Relaxed point defects in Ge2SiAs3 (C2/m)

Each is one defect in a periodic cell, named by the atoms that it adds and removes. Nearby atoms may have rearranged, and its site needn't be the most stable one. Unless it was free, the lattice is the bulk crystal's, which may come from another functional.

One Ge vacancy (As24Ge15Si8, charge +2), relaxed in r2SCAN+rVV10:
47
Lattice="-8.0372 5.6118 -0.5766 -3.0021 3.7412 9.1254 8.0372 9.3531 0.5766" pbc="T T T"
As -7.099 5.912 0.333
As 2.472 5.568 0.6
As 2.486 9.414 0.575
As 2.383 13.255 0.567
Ge 0.654 3.993 0.932
Ge 0.89 7.533 0.871
Ge 0.868 11.288 0.874
Ge -5.032 7.508 2.687
As -3.505 9.368 2.747
As -3.493 5.648 2.769
As -3.491 13.116 2.755
Ge 2.992 5.646 3.002
As -0.331 7.538 3.041
Ge 3.031 9.396 2.963
As -0.359 11.252 3.031
Ge 2.996 13.14 2.954
As -0.422 14.967 2.965
As -0.453 3.842 3.099
As 4.547 11.281 3.342
Si -7.344 7.49 3.352
Si 0.815 13.111 3.949
Si 0.815 5.666 4.02
Si 0.854 9.395 3.969
Si -3.735 9.376 5.147
Si -3.745 13.121 5.117
Si -3.748 5.631 5.167
As -7.456 7.505 5.738
Si 4.281 11.268 5.716
As -2.521 11.244 6.015
As -2.571 14.988 6.034
As -2.541 3.754 6.079
Ge -5.953 5.599 6.115
As -2.542 7.494 6.053
Ge -5.93 9.384 6.112
Ge -5.918 13.121 6.123
As 0.577 9.379 6.33
As 0.536 13.11 6.315
As 0.564 5.648 6.381
Ge 2.103 11.257 6.714
Ge -3.864 7.468 8.151
Ge -3.763 11.234 8.175
Ge -3.792 14.965 8.2
As -5.407 5.615 8.518
As -5.355 9.4 8.505
As -5.338 13.088 8.507
Ge 4.24 13.123 8.83
As 2.694 11.224 9.115

One Ge vacancy (As24Ge15Si8, charge -2), loosely relaxed in r2SCAN+rVV10:
47
Lattice="-8.0372 5.6118 -0.5766 -3.0021 3.7412 9.1254 8.0372 9.3531 0.5766" pbc="T T T"
As -5.649 7.531 0.01
Ge -7.133 5.6 0.266
As 2.498 13.081 0.47
As 2.335 5.603 0.603
As 2.423 9.305 0.567
Ge 0.739 3.747 0.871
Ge 0.802 7.495 0.908
Ge 0.919 11.237 0.869
Ge -5.126 7.486 2.411
As -3.593 9.35 2.84
As -3.522 13.046 2.785
As -3.604 5.626 2.912
Ge 3.083 13.066 2.852
Ge 2.925 5.608 2.989
Ge 3.038 9.348 2.955
As -0.286 14.921 3.023
As -0.439 3.771 3.059
As -0.399 7.547 3.082
As -0.253 11.316 3.098
As 4.616 11.183 3.339
Si -7.295 7.491 3.428
Si 0.741 5.625 3.985
Si 0.857 9.384 3.965
Si 1.017 13.16 4.026
Si -4.244 5.374 5.211
Si -3.957 9.299 5.194
Si -3.805 13.043 5.151
As -7.498 7.324 5.737
Si 4.309 11.148 5.73
As -2.66 3.742 6.028
As -2.53 14.852 6.043
As -2.994 7.278 6.068
Ge -6.153 9.304 6.144
As -2.663 11.121 6.09
As 0.452 5.67 6.342
As 0.561 9.469 6.313
As 1.503 13.931 6.349
Ge 2.04 7.52 6.714
Ge 2.132 11.406 6.657
Ge -3.904 11.164 8.243
Ge -3.776 14.929 8.2
Ge -4.06 7.371 8.293
As -5.529 9.345 8.541
As -5.387 13.105 8.521
As -5.496 5.465 8.558
Ge 4.2 13.089 8.821
As 2.698 11.183 9.06

One Ge vacancy (As24Ge15Si8, charge -4), relaxed in r2SCAN+rVV10:
47
Lattice="-8.0372 5.6118 -0.5766 -3.0021 3.7412 9.1254 8.0372 9.3531 0.5766" pbc="T T T"
Ge -8.01 5.613 -0.55
As -5.779 7.411 -0.094
As 2.284 13.198 0.5
As 2.387 5.614 0.588
As 2.444 9.372 0.597
Ge 0.849 3.727 0.856
Ge 0.86 7.511 0.885
Ge 0.901 11.271 0.856
Ge -5.182 7.443 2.267
As -3.591 5.639 2.797
As -3.605 9.319 2.781
As -3.511 13.085 2.788
Ge 2.911 13.148 2.855
As -0.416 3.747 3.032
Ge 2.965 5.618 2.969
Ge 3.025 9.386 2.983
As -0.35 11.227 3.039
As -0.508 14.955 2.978
As -0.366 7.51 3.063
Si -7.336 7.397 3.329
As 4.49 11.288 3.402
Si 0.762 13.166 3.927
Si 0.778 5.587 3.958
Si 0.844 9.372 3.979
Si -3.846 9.331 5.139
Si -3.759 5.536 5.192
Si -3.781 13.116 5.161
As -7.494 7.409 5.723
Si 4.333 11.314 5.796
As -2.486 3.752 6.142
As -2.653 7.477 6.083
Ge -6.028 9.313 6.133
As -2.633 11.193 6.05
Ge -5.968 13.088 6.149
As -2.593 14.96 6.09
Ge -5.904 5.556 6.272
As 0.512 5.617 6.329
As 0.601 9.388 6.336
As 0.593 13.073 6.32
Ge 2.176 11.263 6.856
Ge -3.859 11.199 8.228
Ge -3.907 7.432 8.265
Ge -3.858 14.988 8.267
As -5.441 9.338 8.517
As -5.387 13.094 8.531
As -5.276 5.5 8.627
As 2.76 11.292 9.215

One Ge vacancy (As24Ge15Si8, charge +1, atomic moments summing to 0.6 μB), relaxed in r2SCAN+rVV10:
47
Lattice="-8.0372 5.6118 -0.5766 -3.0021 3.7412 9.1254 8.0372 9.3531 0.5766" pbc="T T T"
As -7.167 5.839 0.319
As 2.497 5.592 0.622
As 2.463 9.414 0.583
As 2.364 13.222 0.564
Ge 0.909 7.507 0.89
Ge 0.847 11.277 0.884
Ge 0.947 3.695 1.024
Ge -5.174 7.648 2.321
Ge -5.013 11.289 2.432
As -3.569 5.745 2.693
As -3.51 9.396 2.764
As -3.49 13.161 2.777
Ge 2.997 13.181 2.944
Ge 3.022 9.427 2.969
As -0.362 11.259 3.048
As -0.414 14.993 3.011
As -0.423 3.845 3.075
As -0.33 7.527 3.05
As 4.54 11.312 3.345
Si -7.324 7.54 3.406
Si 0.821 13.127 3.949
Si 0.836 5.658 4.021
Si 0.845 9.391 3.973
Si -3.784 5.679 5.096
Si -3.752 9.365 5.137
Si -3.757 13.134 5.135
Si 4.257 11.276 5.713
As -7.484 7.509 5.781
As -2.597 3.787 6.046
As -2.536 7.483 6.024
As -2.553 11.241 6.019
Ge -5.95 5.634 6.124
Ge -5.931 13.111 6.138
As -2.59 15.004 6.054
Ge -5.914 9.35 6.163
As 0.56 9.369 6.332
As 0.541 13.13 6.316
As 0.576 5.625 6.388
Ge 2.077 11.251 6.707
Ge -3.706 7.418 8.228
Ge -3.751 11.221 8.202
Ge -3.822 14.957 8.216
As -5.369 5.638 8.517
As -5.263 9.334 8.548
As -5.351 13.066 8.522
Ge 4.191 13.096 8.801
As 2.647 11.208 9.107

One Ge vacancy (As24Ge15Si8, charge -1, atomic moments summing to 0.5 μB), loosely relaxed in r2SCAN+rVV10:
47
Lattice="-8.0372 5.6118 -0.5766 -3.0021 3.7412 9.1254 8.0372 9.3531 0.5766" pbc="T T T"
As -5.641 7.545 0.002
Ge -7.104 5.607 0.253
As 2.486 13.069 0.478
As 2.313 5.617 0.606
As 2.375 9.311 0.58
Ge 0.739 3.749 0.87
Ge 0.764 7.496 0.923
Ge 0.885 11.25 0.909
Ge -5.094 7.487 2.398
As -3.539 5.633 2.849
As -3.582 9.356 2.838
As -3.548 13.043 2.797
Ge 3.109 13.08 2.841
Ge 2.912 5.601 2.991
Ge 3.012 9.341 2.96
As -0.298 14.934 2.98
As -0.44 3.766 3.062
As -0.415 7.56 3.11
As -0.271 11.347 3.15
As 4.602 11.173 3.319
Si -7.283 7.482 3.38
Si 0.733 5.631 3.995
Si 0.842 9.402 3.99
Si 1.03 13.218 3.996
Si -4.105 5.368 5.157
Si -3.951 9.295 5.187
Si -3.845 13.038 5.16
As -7.553 7.283 5.697
Si 4.326 11.142 5.715
As -2.599 3.705 6.037
As -2.958 7.289 6.072
Ge -6.145 9.27 6.143
As -2.695 11.128 6.103
As -2.561 14.838 6.06
As 0.429 5.643 6.349
As 0.527 9.499 6.335
As 1.635 13.974 6.288
Ge 2.002 7.523 6.736
Ge 2.151 11.405 6.701
Ge -3.802 14.921 8.225
Ge -4.057 7.358 8.285
Ge -3.938 11.159 8.254
As -5.546 9.316 8.539
As -5.423 13.103 8.539
As -5.481 5.434 8.551
Ge 4.236 13.072 8.82
As 2.7 11.199 9.09

One Ge vacancy (As24Ge15Si8, charge -3, atomic moments summing to 0.5 μB), relaxed in r2SCAN+rVV10:
47
Lattice="-8.0372 5.6118 -0.5766 -3.0021 3.7412 9.1254 8.0372 9.3531 0.5766" pbc="T T T"
Ge -8.018 5.612 -0.537
As -5.856 7.422 -0.111
As 2.253 13.193 0.473
As 2.402 5.626 0.589
As 2.469 9.353 0.597
Ge 0.821 3.767 0.867
Ge 0.862 7.513 0.888
Ge 0.916 11.236 0.856
Ge -5.224 7.42 2.275
As -3.601 5.638 2.796
As -3.636 9.29 2.756
As -3.51 13.08 2.792
Ge 2.894 13.155 2.846
As -0.426 3.758 3.045
Ge 2.963 5.616 2.975
Ge 3.04 9.39 2.987
As -0.336 11.215 3.036
As -0.544 14.947 2.972
As -0.359 7.525 3.07
Si -7.372 7.391 3.342
As 4.503 11.303 3.378
Si 0.751 13.165 3.924
Si 0.776 5.599 3.961
Si 0.864 9.376 3.992
Si -3.866 9.326 5.125
Si -3.747 5.536 5.197
Si -3.779 13.109 5.156
As -7.503 7.4 5.742
Si 4.371 11.317 5.779
As -2.644 11.18 6.044
As -2.456 3.756 6.149
As -2.664 7.489 6.083
Ge -6.043 9.317 6.129
Ge -5.964 13.086 6.142
As -2.576 14.948 6.076
Ge -5.889 5.55 6.279
As 0.504 5.624 6.324
As 0.601 13.071 6.325
As 0.636 9.413 6.36
Ge 2.221 11.285 6.846
Ge -3.86 11.191 8.228
Ge -3.921 7.471 8.263
Ge -3.827 14.944 8.252
As -5.47 9.355 8.519
As -5.398 13.078 8.527
As -5.25 5.514 8.652
As 2.843 11.279 9.232

One Si vacancy (As24Ge16Si7, charge +2), relaxed in r2SCAN+rVV10:
47
Lattice="-8.0372 5.6118 -0.5766 -3.0021 3.7412 9.1254 8.0372 9.3531 0.5766" pbc="T T T"
As -5.439 7.383 0.075
Ge -7.129 5.619 0.311
As 2.519 5.624 0.601
As 2.347 9.381 0.596
As 2.382 13.05 0.57
Ge 1.048 3.681 0.917
Ge 0.88 7.452 0.875
Ge 0.766 11.242 0.898
Ge -4.965 11.196 2.418
Ge -4.892 7.36 2.512
As -3.408 9.314 2.797
As -3.521 13.137 2.796
As -0.268 3.667 3.025
As -3.469 5.384 3.039
As -0.394 7.357 3.005
Ge 2.912 9.323 2.97
Ge 2.921 13.063 2.963
As -0.396 14.992 3.036
As -0.471 11.222 3.059
Si -7.139 7.414 3.371
As 4.417 11.191 3.354
Si 0.69 9.281 3.902
Si 0.881 5.53 3.96
Si 0.718 13.086 3.993
Si -3.853 13.238 5.141
Si -3.565 9.419 5.17
As -3.667 4.39 5.597
Si 3.899 11.326 5.636
As -7.239 7.354 5.735
As -7.414 11.008 5.749
As -2.184 7.66 6.115
Ge -5.756 9.241 6.147
As -2.583 11.416 6.079
As -2.778 15.207 6.063
Ge -5.918 5.355 6.248
Ge -6.034 12.987 6.172
As 0.345 9.14 6.266
As 0.288 13.132 6.371
Ge 1.712 11.207 6.753
Ge -3.575 7.535 8.205
Ge -3.812 11.273 8.236
Ge -3.936 15.018 8.242
As -5.238 9.317 8.548
As -5.3 5.774 8.601
As -5.445 13.101 8.558
Ge 4.126 13.182 8.891
As 2.553 11.314 9.092

One Si vacancy (As24Ge16Si7, charge -2), loosely relaxed in r2SCAN+rVV10:
47
Lattice="-8.0372 5.6118 -0.5766 -3.0021 3.7412 9.1254 8.0372 9.3531 0.5766" pbc="T T T"
As -5.595 7.435 0.141
Ge -7.218 5.623 0.309
As 2.381 5.606 0.591
As 2.378 9.356 0.574
As 2.415 13.127 0.65
Ge 0.855 3.702 0.883
Ge 0.821 7.488 0.875
Ge 0.843 11.261 0.874
Ge -4.944 3.954 2.475
Ge -5.013 7.318 2.576
As -3.578 9.348 2.773
As -3.586 13.11 2.772
As -0.472 3.773 3.004
Ge 2.944 5.605 2.978
As -0.441 7.469 3.024
Ge 2.935 9.385 2.965
As -0.409 11.233 3.017
As -0.41 14.976 3.057
Si -7.276 7.532 3.349
As 4.465 11.25 3.316
Si 0.748 9.341 3.942
Si 0.856 13.075 3.895
Si 0.75 5.592 3.955
As -3.823 5.687 4.342
Si -3.762 9.365 5.131
Si -3.828 13.11 5.135
As -7.477 7.439 5.716
Si 4.288 11.219 5.682
Ge -5.815 5.621 5.89
As -2.615 7.47 5.943
As -2.622 3.725 5.958
As -2.627 11.253 6.046
As -2.61 14.931 6.039
Ge -5.958 9.319 6.113
As 0.503 5.568 6.325
As 0.511 9.354 6.313
As 0.613 13.122 6.254
Ge 2.024 7.455 6.696
Ge 2.092 11.214 6.655
Ge -3.751 7.47 8.12
Ge -3.857 11.203 8.205
Ge -3.845 14.957 8.2
As -5.32 5.61 8.301
As -5.372 9.305 8.509
As -5.42 13.085 8.506
Ge 4.271 13.067 8.688
As 2.648 11.245 9.051

One Si vacancy (As24Ge16Si7, charge -4), loosely relaxed in r2SCAN+rVV10:
47
Lattice="-8.0372 5.6118 -0.5766 -3.0021 3.7412 9.1254 8.0372 9.3531 0.5766" pbc="T T T"
As -5.715 7.529 -0.013
Ge -7.213 5.6 0.286
As 2.45 13.11 0.527
As 2.324 5.612 0.634
As 2.411 9.319 0.586
Ge 0.723 3.766 0.91
Ge 0.789 7.503 0.912
Ge 0.891 11.239 0.857
Ge -5.096 7.475 2.379
As -3.571 13.084 2.818
As -3.604 9.381 2.851
Ge 3.021 13.133 2.938
Ge 2.904 5.621 3.02
Ge 2.979 9.375 2.983
As -0.36 11.221 3.01
As -0.461 3.737 3.104
As -0.444 7.498 3.076
As -0.322 14.94 3.077
As -3.754 5.655 3.175
Si -7.229 7.491 3.424
As 4.53 11.224 3.372
Si 0.712 5.598 4.005
Si 0.785 9.347 3.961
Si 0.88 13.049 3.968
Si -3.845 9.362 5.238
Si -3.828 13.111 5.188
Ge -4.965 5.608 5.675
As -7.191 7.244 5.744
Si 4.274 11.24 5.772
As -2.814 3.818 6.027
As -2.871 7.424 6.046
As -2.583 14.936 6.048
As -2.656 11.25 6.095
Ge -6.052 9.321 6.151
As 0.496 9.361 6.32
As 0.841 13.231 6.276
As 0.432 5.6 6.367
Ge 2.005 7.467 6.714
Ge 2.072 11.216 6.688
Ge -3.951 7.477 8.24
Ge -3.907 11.21 8.24
Ge -3.814 14.956 8.199
As -5.437 5.584 8.515
As -5.408 13.127 8.527
As -5.49 9.38 8.566
Ge 4.149 13.095 8.798
As 2.643 11.182 9.095

One Si vacancy (As24Ge16Si7, charge +1, atomic moments summing to 0.5 μB), relaxed in r2SCAN+rVV10:
47
Lattice="-8.0372 5.6118 -0.5766 -3.0021 3.7412 9.1254 8.0372 9.3531 0.5766" pbc="T T T"
As -5.474 7.414 0.046
Ge -7.129 5.619 0.278
As 2.499 5.616 0.612
As 2.36 9.364 0.599
As 2.391 13.05 0.552
Ge 0.999 3.696 0.914
Ge 0.872 7.452 0.891
Ge 0.784 11.234 0.892
Ge -4.972 11.189 2.431
Ge -4.896 7.369 2.475
As -3.419 9.311 2.816
As -3.516 13.123 2.804
Ge 2.955 13.074 2.938
As -3.455 5.414 2.977
As -0.375 7.394 3.036
Ge 2.93 9.324 2.979
As -0.369 14.98 3.013
As -0.269 3.67 3.05
As -0.432 11.216 3.066
As 4.444 11.197 3.343
Si -7.119 7.404 3.364
Si 0.873 5.546 3.97
Si 0.736 9.298 3.954
Si 0.763 13.084 3.97
Si -3.638 9.358 5.189
Si -3.829 13.203 5.155
As -3.643 4.436 5.603
Si 3.956 11.357 5.637
As -7.277 7.353 5.725
As -7.447 11.071 5.755
As -2.423 7.494 6.136
As -2.579 11.342 6.083
As -2.744 15.188 6.066
Ge -5.911 5.378 6.25
Ge -5.83 9.271 6.155
Ge -6.017 13.025 6.166
As 0.399 9.212 6.318
As 0.346 13.114 6.345
Ge 1.807 11.209 6.74
Ge -3.684 7.523 8.24
Ge -3.816 11.258 8.238
Ge -3.921 15.018 8.239
As -5.345 5.718 8.638
As -5.304 9.343 8.556
As -5.432 13.103 8.552
Ge 4.174 13.203 8.809
As 2.595 11.327 9.097

One Si vacancy (As24Ge16Si7, charge -1, atomic moments summing to 0.6 μB), relaxed in r2SCAN+rVV10:
47
Lattice="-8.0372 5.6118 -0.5766 -3.0021 3.7412 9.1254 8.0372 9.3531 0.5766" pbc="T T T"
As -5.693 7.455 0.016
Ge -7.28 5.629 0.288
As 2.41 9.373 0.542
As 2.414 5.575 0.559
As 2.359 13.152 0.55
Ge 0.877 7.478 0.845
Ge 0.848 11.26 0.842
Ge 0.827 3.731 0.9
Ge -4.999 4.094 2.351
Ge -4.976 7.103 2.389
Ge -5.002 11.159 2.362
As -3.513 9.21 2.75
As -3.515 13.106 2.732
Ge 3 9.418 2.929
As -0.363 7.458 2.999
As -0.368 11.244 3.006
As -0.455 14.993 3.043
As -0.391 3.756 3.053
Si -7.19 7.472 3.317
As 4.474 11.378 3.311
Si 0.847 5.591 3.931
Si 0.808 9.345 3.903
Si 0.837 13.134 3.882
As -3.783 5.642 4.837
Si -3.777 9.325 5.104
Si -3.79 13.102 5.088
As -7.486 7.472 5.684
Si 4.229 11.263 5.666
As -2.601 11.212 6.002
As -2.619 14.974 6.001
As -2.653 3.753 6.071
Ge -5.932 5.618 6.087
As -2.629 7.454 6.088
Ge -5.96 9.334 6.108
As 0.554 13.114 6.248
As 0.544 5.594 6.287
As 0.529 9.333 6.265
Ge 2.069 7.464 6.668
Ge 2.045 11.217 6.654
Ge -3.862 7.477 8.234
Ge -3.816 11.199 8.177
Ge -3.843 14.962 8.174
As -5.438 5.619 8.481
As -5.414 9.369 8.51
As -5.382 13.076 8.475
Ge 4.13 13.079 8.778
As 2.587 11.198 9.049

One Si vacancy (As24Ge16Si7, charge -3, atomic moments summing to 0.5 μB), loosely relaxed in r2SCAN+rVV10:
47
Lattice="-8.0372 5.6118 -0.5766 -3.0021 3.7412 9.1254 8.0372 9.3531 0.5766" pbc="T T T"
As -5.703 7.525 0.004
Ge -7.206 5.604 0.294
As 2.449 13.11 0.538
As 2.332 5.612 0.643
As 2.407 9.323 0.588
Ge 0.738 3.765 0.925
Ge 0.792 7.503 0.917
Ge 0.883 11.241 0.862
Ge -5.112 7.486 2.389
As -3.602 9.375 2.849
As -3.572 13.082 2.819
Ge 3.01 13.123 2.938
Ge 2.905 5.62 3.028
Ge 2.972 9.369 2.985
As -0.373 11.228 3.018
As -0.471 3.747 3.105
As -0.446 7.499 3.076
As -0.338 14.942 3.066
As -3.829 5.651 3.262
Si -7.253 7.497 3.42
As 4.524 11.22 3.358
Si 0.712 5.602 4.012
Si 0.778 9.35 3.965
Si 0.865 13.052 3.957
Si -3.841 9.365 5.231
Si -3.825 13.101 5.186
Ge -4.999 5.608 5.662
As -7.166 7.236 5.738
Si 4.286 11.22 5.754
As -2.833 3.833 6
As -2.901 7.392 6.045
As -2.635 11.239 6.099
As -2.572 14.927 6.052
Ge -6.045 9.336 6.151
As 0.492 9.366 6.325
As 0.908 13.265 6.269
As 0.43 5.602 6.372
Ge 2.007 7.467 6.72
Ge 2.086 11.208 6.677
Ge -3.894 11.208 8.244
Ge -3.816 14.957 8.202
Ge -3.931 7.487 8.254
As -5.419 5.579 8.42
As -5.407 13.12 8.529
As -5.485 9.38 8.567
Ge 4.183 13.084 8.789
As 2.644 11.195 9.085

One As vacancy (As23Ge16Si8, charge -1), relaxed in r2SCAN+rVV10:
47
Lattice="-8.0372 5.6118 -0.5766 -3.0021 3.7412 9.1254 8.0372 9.3531 0.5766" pbc="T T T"
As -5.768 7.481 -0.038
Ge -7.314 5.635 0.36
As 2.426 5.602 0.554
As 2.478 9.43 0.598
Ge 0.923 7.529 0.844
As 2.479 13.282 0.781
Ge 0.799 3.779 0.858
Ge 0.972 11.36 0.916
Ge -5.069 7.149 2.296
Ge -4.99 11.175 2.352
As -3.531 9.178 2.709
Ge -4.94 4.328 2.778
As -3.485 13.122 2.76
As -0.402 3.811 3.046
As -0.332 7.511 2.994
Ge 3.039 9.476 2.989
As -0.279 11.311 3.065
As -0.493 15.017 3.114
Si -7.236 7.512 3.353
As 4.478 11.487 3.449
Si 0.858 5.628 3.927
Si 0.842 9.372 3.947
Si 0.812 13.213 4.045
Si -3.967 5.333 5.022
Si -3.828 9.248 5.054
Si -3.765 13.058 5.114
As -7.537 7.481 5.731
Si 4.225 11.211 5.779
As -2.741 7.271 5.878
As -2.602 11.113 5.964
Ge -5.984 9.325 6.102
Ge -5.936 13.062 6.122
As -2.598 14.926 6.056
As -2.687 3.69 6.199
Ge -6.053 5.566 6.195
As 0.547 5.605 6.285
As 0.524 9.289 6.301
As 0.442 13.051 6.393
Ge 2.014 11.182 6.734
Ge -3.856 7.426 8.142
Ge -3.768 11.17 8.165
Ge -3.776 14.956 8.255
As -5.372 9.345 8.478
As -5.316 13.048 8.507
As -5.472 5.62 8.577
Ge 4.068 13.043 8.885
As 2.576 11.126 9.13

One As vacancy (As23Ge16Si8, charge -3), relaxed in r2SCAN+rVV10:
47
Lattice="-8.0372 5.6118 -0.5766 -3.0021 3.7412 9.1254 8.0372 9.3531 0.5766" pbc="T T T"
As -5.665 7.476 0.141
Ge -7.222 5.626 0.338
As 2.353 5.582 0.621
As 2.376 9.35 0.597
As 2.411 13.131 0.654
Ge 0.794 3.702 0.933
Ge 0.817 7.481 0.901
Ge 0.854 11.273 0.895
Ge -5.076 11.182 2.43
Ge -4.787 4.11 2.467
Ge -4.858 7.112 2.565
As -3.565 9.313 2.816
As -3.566 13.085 2.805
Ge 2.965 9.375 2.987
As -0.424 3.727 3.098
As -0.427 7.476 3.054
As -0.343 11.277 3.06
As -0.366 14.965 3.105
As 4.468 11.257 3.344
Si -7.134 7.484 3.36
Si 0.985 13.114 3.908
Si 0.768 5.589 3.979
Si 0.775 9.351 3.953
Si -3.803 5.667 4.723
Si -3.81 9.337 5.16
Si -3.827 13.104 5.164
As -7.5 7.442 5.723
Si 4.248 11.255 5.7
As -2.704 3.806 6.012
Ge -5.854 5.62 6.034
As -2.698 7.428 6.052
Ge -6.006 9.323 6.147
As -2.648 11.22 6.075
As -2.641 14.96 6.074
As 0.485 5.592 6.338
As 0.513 9.348 6.319
As 0.588 13.117 6.262
Ge 2.022 7.457 6.723
Ge 2.064 11.224 6.69
Ge -3.865 7.489 8.231
Ge -3.879 11.195 8.234
Ge -3.861 14.95 8.245
As -5.42 5.605 8.468
As -5.435 13.079 8.535
As -5.465 9.358 8.55
Ge 4.197 13.088 8.783
As 2.611 11.222 9.088

One As vacancy (As23Ge16Si8, charge -2, atomic moments summing to 0.6 μB), relaxed in r2SCAN+rVV10:
47
Lattice="-8.0372 5.6118 -0.5766 -3.0021 3.7412 9.1254 8.0372 9.3531 0.5766" pbc="T T T"
As -5.736 7.495 0.041
Ge -7.273 5.634 0.342
As 2.383 5.587 0.59
As 2.439 9.385 0.59
As 2.439 13.208 0.689
Ge 0.775 3.75 0.908
Ge 0.873 7.507 0.872
Ge 0.923 11.312 0.894
Ge -4.978 7.118 2.405
Ge -5.031 11.172 2.392
Ge -4.866 4.216 2.597
As -3.547 9.235 2.768
As -3.516 13.094 2.779
As -0.371 7.495 3.026
Ge 3.021 9.423 2.981
As -0.423 3.773 3.086
As -0.293 11.291 3.058
As -0.433 14.991 3.105
Si -7.189 7.497 3.356
As 4.495 11.368 3.395
Si 0.827 9.359 3.946
Si 0.816 5.608 3.959
Si 0.898 13.173 3.977
Si -3.882 5.496 4.886
Si -3.82 9.288 5.116
Si -3.791 13.076 5.135
As -7.524 7.457 5.725
Si 4.244 11.233 5.741
As -2.725 7.354 5.997
As -2.621 11.164 6.021
As -2.701 3.753 6.12
Ge -5.954 5.592 6.122
Ge -6.001 9.322 6.124
Ge -5.971 13.069 6.132
As -2.612 14.938 6.06
As 0.518 5.602 6.317
As 0.526 9.324 6.305
As 0.515 13.084 6.327
Ge 2.045 11.207 6.708
Ge -3.883 7.461 8.207
Ge -3.822 11.187 8.199
Ge -3.81 14.952 8.242
As -5.467 5.612 8.538
As -5.428 9.364 8.517
As -5.372 13.07 8.519
Ge 4.116 13.072 8.843
As 2.593 11.168 9.107

One interstitial Ge atom (As24Ge17Si8, charge +2), loosely relaxed in r2SCAN+rVV10:
49
Lattice="-8.0372 5.6118 -0.5766 -3.0021 3.7412 9.1254 8.0372 9.3531 0.5766" pbc="T T T"
As -5.535 7.552 -0.05
Ge -7.04 5.638 0.168
As 2.445 13.027 0.515
As 2.37 5.698 0.56
As 2.324 9.351 0.666
Ge 0.883 3.773 0.831
Ge 0.737 7.505 0.915
Ge 0.794 11.246 0.908
Ge 5.611 9.282 2.133
Ge -5.004 7.505 2.34
As -3.477 5.622 2.702
As -3.523 9.413 2.776
Ge 2.903 5.588 2.934
Ge 2.977 13.154 2.892
As -0.189 14.978 2.949
As -0.388 3.75 2.981
As -0.507 11.293 3.037
As -0.524 7.464 3.064
Ge 2.668 9.378 3.091
Si -7.191 7.559 3.351
As 4.254 7.553 3.511
As 4.299 11.157 3.459
Si 0.733 5.625 3.973
Si 0.517 9.366 4.05
Si 0.807 13.039 3.957
Si -3.759 5.634 5.064
Si -3.828 9.397 5.137
Si -3.884 13.137 5.283
As -7.508 7.462 5.7
Si 4.203 11.218 5.81
As -2.54 3.733 5.927
As -2.597 7.512 5.987
Ge -5.938 5.618 6.056
Ge -6.008 9.351 6.124
As -2.673 11.252 6.113
As -2.613 14.96 6.106
As 0.464 5.591 6.333
As 0.51 13.144 6.305
As 0.387 9.385 6.422
Ge 1.976 11.234 6.683
Ge 1.936 7.499 6.768
Ge -3.787 7.515 8.164
Ge -3.871 14.932 8.246
Ge -3.94 11.226 8.256
As -5.3 5.622 8.425
As -5.435 9.309 8.514
As -5.489 13.117 8.573
Ge 4.327 13.115 8.661
As 2.714 11.292 9.046

One interstitial Ge atom (As24Ge17Si8, charge +4), loosely relaxed in r2SCAN+rVV10:
49
Lattice="-8.0372 5.6118 -0.5766 -3.0021 3.7412 9.1254 8.0372 9.3531 0.5766" pbc="T T T"
As -5.407 7.457 -0.095
Ge -6.981 5.601 0.144
As 2.492 5.688 0.541
As 2.458 12.969 0.528
As 2.354 9.343 0.568
Ge 1.067 3.73 0.729
Ge 0.813 7.465 0.867
Ge 0.787 11.198 0.891
Ge -1.811 1.895 1.89
Ge -4.879 7.487 2.302
Ge -5.034 11.198 2.346
As -3.527 5.558 2.832
As -3.464 9.398 2.789
As -3.579 13.111 2.83
As -0.159 3.673 2.895
Ge 2.845 13.197 2.911
As -0.174 15.038 2.892
As -0.46 7.455 3.022
Ge 2.803 9.218 2.953
As -0.477 11.189 3.038
Si -7.051 7.482 3.369
As 4.055 11.198 3.565
Si 0.782 5.682 3.979
Si 0.661 9.316 4.024
Si 0.656 13.01 3.995
Si -3.759 9.364 5.144
Si -3.766 5.581 5.195
Si -3.833 13.086 5.189
As -7.474 7.481 5.693
Si 4.193 11.196 5.907
As -2.531 3.691 6.008
As -2.545 7.466 5.985
Ge -6.021 5.567 6.072
Ge -5.939 9.33 6.142
As -2.617 11.226 6.093
As -2.619 14.924 6.116
As 0.531 5.557 6.321
As 0.448 9.326 6.392
As 0.44 13.099 6.361
Ge 2.013 7.48 6.749
Ge 1.966 11.209 6.793
Ge -3.692 7.503 8.16
Ge -3.877 11.199 8.233
Ge -3.908 14.918 8.257
As -5.183 5.576 8.444
As -5.359 9.274 8.53
As -5.459 13.053 8.567
Ge 4.322 12.991 8.752
As 2.654 11.244 9.174

One interstitial Ge atom (As24Ge17Si8, charge -2), loosely relaxed in r2SCAN+rVV10:
49
Lattice="-8.0372 5.6118 -0.5766 -3.0021 3.7412 9.1254 8.0372 9.3531 0.5766" pbc="T T T"
As -5.481 7.506 -0.02
Ge -6.851 5.435 0.217
Ge -1.499 1.936 0.432
As 2.78 12.862 0.513
As 2.305 9.171 0.612
As 2.457 5.755 0.701
Ge 1.022 3.821 0.821
Ge 0.949 11.2 0.805
Ge 0.682 7.424 1.048
Ge -4.997 7.5 2.368
Ge -5.041 11.273 2.492
As -3.501 5.622 2.827
As -3.507 9.393 2.823
Ge 3.106 13.036 2.916
As -3.473 13.095 2.88
As -0.273 14.938 2.871
As -0.298 3.762 2.957
Ge 2.987 9.303 2.988
As -0.305 11.197 2.951
As -0.459 7.457 3.237
Si -7.205 7.467 3.285
As 4.559 11.137 3.428
Si 0.875 13.071 3.797
Si 0.804 5.598 4.048
Si 0.816 9.345 4.006
Si -3.825 5.631 5.192
Si -3.778 9.39 5.18
Si -3.767 13.132 5.225
As -7.527 7.517 5.628
Si 4.275 11.236 5.768
As -2.528 3.769 5.963
As -2.579 7.51 6.03
Ge -6.072 5.585 6.109
Ge -5.97 9.331 6.146
As 0.51 13.095 6.098
As -2.578 14.991 6.11
As -2.603 11.237 6.152
Ge -5.955 13.137 6.212
As 0.567 5.626 6.411
As 0.573 9.42 6.384
Ge 2.086 11.331 6.733
Ge -3.706 7.546 8.225
Ge -3.898 11.242 8.288
Ge -3.859 15.134 8.267
As -5.381 9.324 8.522
As -5.358 13.185 8.589
Ge 4.504 13.197 8.791
As 1.504 14.396 8.979
As 2.651 11.604 9.086
